Relaxed surfaces of YB3O6 (Pbcn)

Miller indices refer to the conventional cell with roughly a = 8.3 Å, b = 6.1 Å, c = 7.7 Å. A slab's termination, or an adsorbate's site, needn't be the most stable one. Unless it was free, the lattice is the bulk crystal's, which may come from another functional.

A (122) slab (60 B, 120 O and 20 Y atoms), relaxed in r2SCAN with the first 80 atoms held:
200
Lattice="9.8439 0 0 3.7509 17.2053 0 0 0 27.7206" pbc="T T F"
B 5.698 5.599 11.616
O 6.979 6.299 11.63
Y 7.584 14.205 11.604
O 3.695 1.973 11.716
O 4.487 11.258 11.682
B 4.623 12.584 11.721
B 5.688 16.889 11.708
O 7.516 10.846 11.797
O 2.611 4.084 12.095
O 7.076 2.493 12.242
O 4.638 6.431 12.189
O 5.104 0.366 12.402
O 5.641 4.371 12.412
B 8.662 11.232 12.501
O 5.57 13.245 12.488
B 7.742 6.895 12.623
O 11.766 10.608 12.62
Y 8.82 0.992 12.673
B 10.706 9.598 12.66
O 8.951 12.524 12.655
B 3.823 0.965 12.764
B 6.786 3.669 12.802
Y 5.709 9.572 12.752
O 9.328 15.245 12.769
O 6.513 17.161 12.804
O 12.709 14.524 12.937
B 9.617 16.537 12.923
O 8.888 6.193 13.012
O 9.424 10.198 13.023
O 9.891 4.132 13.235
O 7.453 8.07 13.182
O 2.073 6.48 13.33
O 10.763 16.923 13.627
O 10.834 8.591 13.709
B 2.747 10.88 13.716
B 3.812 15.185 13.704
O 3.948 16.511 13.743
O 7.549 4.264 13.795
B 8.83 4.965 13.808
Y 10.695 13.564 13.821
Y 3.833 4.938 13.9
B 5.698 13.537 13.913
O 6.979 14.238 13.926
O 0.736 1.991 13.978
B 0.872 3.317 14.017
B 1.937 7.622 14.004
O 3.695 9.912 14.012
O 3.765 1.579 14.093
O 12.455 12.022 14.391
O 7.076 10.432 14.539
O 4.638 14.37 14.485
O 5.104 8.304 14.698
O 5.641 12.309 14.709
B 4.911 1.965 14.797
O 1.819 3.978 14.784
O 8.015 1.341 14.916
B 7.742 14.834 14.919
Y 1.958 0.305 15.048
B 6.955 0.331 14.956
O 5.2 3.257 14.952
Y 8.82 8.93 14.969
O 5.577 5.978 15.065
O 2.762 7.894 15.101
B 3.823 8.904 15.061
B 6.786 11.607 15.098
O 8.958 5.257 15.233
B 5.866 7.271 15.22
O 5.674 0.931 15.319
O 8.888 14.132 15.308
O 9.891 12.071 15.531
O 7.453 16.009 15.478
O 11.917 14.419 15.626
O 7.012 7.656 15.924
B 8.84 1.613 16.012
B 9.905 5.918 16
O 10.041 7.244 16.039
O 10.834 16.529 16.005
Y 6.944 4.297 16.117
O 7.549 12.203 16.091
B 8.83 12.903 16.104
O 1.331 3.794 7.675
O 9.28 5.355 7.904
B 10.497 4.854 8.129
O 5.596 11.779 8.187
O 6.529 16.086 8.249
O 3.346 13.663 8.27
Y 2.514 2.16 8.384
B 4.683 10.831 8.433
O 3.332 11.219 8.552
O 3.718 5.446 8.671
O 6.486 7.707 8.729
B 2.814 12.557 8.684
O 4.825 9.515 8.785
B 7.575 16.58 8.907
O 4.259 0.656 8.974
O 0.92 0.902 9.061
O 1.385 5.644 9.198
B 6.551 12.18 9.153
Y 4.861 15.041 9.206
Y 7.79 5.969 9.332
B 5.994 8.781 9.277
O 10.728 15.567 9.311
O 4.42 3.31 9.357
B 4.586 4.633 9.421
B 2.687 5.932 9.386
O 7.521 11.305 9.45
O 11.455 12.348 9.434
O 7.36 3.069 9.573
B 9.525 15.009 9.596
O 6.396 13.397 9.733
O 8.328 15.614 9.734
O 9.494 13.657 9.953
B 8.54 3.207 10.213
O 5.528 5.306 10.181
O 8.865 9.607 10.191
B 0.713 1.488 10.298
B 10.773 13.199 10.256
B 11.517 16.192 10.299
Y 5.784 1.776 10.438
O 1.798 2.65 10.431
B 7.62 10.265 10.422
O 9.016 4.454 10.545
O 2.863 6.707 10.549
O 9.35 7.264 10.521
O 6.447 9.348 10.473
B 9.583 8.575 10.645
Y 2.83 10.155 10.557
O 9.284 2.094 10.658
O 12.687 15.504 10.665
O 7.398 0.114 10.878
O 3.811 13.403 10.963
O 5.881 15.723 11.075
O 10.806 9.005 11.303
O 0.931 0.574 11.446
B 3.832 7.232 11.4
O 11.308 13.621 11.431
B 2.696 2.909 11.45
Y 10.629 5.557 11.529
O 3.952 8.564 11.506
B 12.637 14.291 11.496
B 1.891 4.211 16.225
O 10.576 9.938 16.214
Y 3.899 12.945 16.192
O 9.847 0.722 16.275
O 3.22 4.882 16.29
B 10.696 11.271 16.321
B 11.832 15.593 16.27
O 3.723 9.497 16.418
O 8.648 2.78 16.645
O 3.379 1.183 16.842
O 10.717 5.099 16.757
O 1.841 2.999 17.056
B 4.945 9.927 17.076
O 5.244 16.409 17.062
Y 1.854 8.347 17.163
O 8.081 9.154 17.247
O 5.178 11.238 17.199
O 11.665 11.795 17.171
O 5.512 14.049 17.176
B 6.908 8.237 17.298
O 12.73 15.852 17.289
Y 8.744 16.727 17.283
B 3.011 2.31 17.422
B 3.972 17.014 17.422
B 3.755 5.303 17.464
O 5.663 8.895 17.53
O 9 13.196 17.54
B 5.988 15.295 17.508
O 5.034 4.845 17.767
O 6.2 2.888 17.987
O 8.132 5.105 17.987
B 5.004 3.494 18.125
O 7.168 15.433 18.148
O 3.073 6.154 18.286
O 7.007 7.197 18.271
B 11.841 12.571 18.334
B 9.942 13.869 18.3
O 3.8 2.935 18.41
B 8.535 9.721 18.444
Y 6.739 12.533 18.388
O 10.108 15.192 18.363
Y 9.668 3.461 18.514
O 3.299 12.858 18.522
B 7.978 6.322 18.568
O 9.857 0.395 18.66
O 6.518 0.641 18.746
B 6.953 1.922 18.813
O 9.703 8.987 18.936
B 1.871 5.945 19.037
O 8.043 10.795 18.992
O 10.81 13.056 19.049
O 11.196 7.284 19.168
B 9.846 7.671 19.288
Y 12.015 16.342 19.337
O 7.999 2.416 19.471
O 1.338 4.839 19.45
O 8.933 6.724 19.533
B 4.031 13.648 19.591
O 5.249 13.148 19.816
O 3.353 14.708 20.046
